Relaxed crystal structures

RaFeO3 (R-3m), relaxed in r2SCAN+U:
{"group": "R-3m", "cell": {"a": 5.806, "c": 28.225}, "sites": [["Ra", "6c", 0, 0, 0.1273], ["Ra", "6c", 0, 0, 0.2869], ["Fe", "3a", 0, 0, 0], ["Fe", "3b", 0, 0, 0.5], ["Fe", "6c", 0, 0, 0.4074], ["O", "18h", 0.4777, 0.5223, 0.1255], ["O", "18h", 0.501, 0.499, 0.2934]]}

RaFeO3 (R-3m), relaxed in r2SCAN+U:
{"group": "R-3m", "cell": {"a": 5.845, "c": 21.416}, "sites": [["Ra", "3a", 0, 0, 0], ["Ra", "6c", 0, 0, 0.2161], ["Fe", "3b", 0, 0, 0.5], ["Fe", "6c", 0, 0, 0.379], ["O", "9e", 0.5, 0, 0], ["O", "18h", 0.1443, 0.8557, 0.5543]]}

RaFeO3 (P63mc), relaxed in r2SCAN+U:
{"group": "P6_3mc", "cell": {"a": 5.797, "c": 9.464}, "sites": [["Ra", "2a", 0, 0, 0], ["Ra", "2b", "1/3", "2/3", 0.2532], ["Fe", "2b", "1/3", "2/3", 0.6105], ["Fe", "2b", "1/3", "2/3", 0.8893], ["O", "6c", 0.1887, 0.8113, 0.7639], ["O", "6c", 0.4951, 0.5049, 1.0038]]}
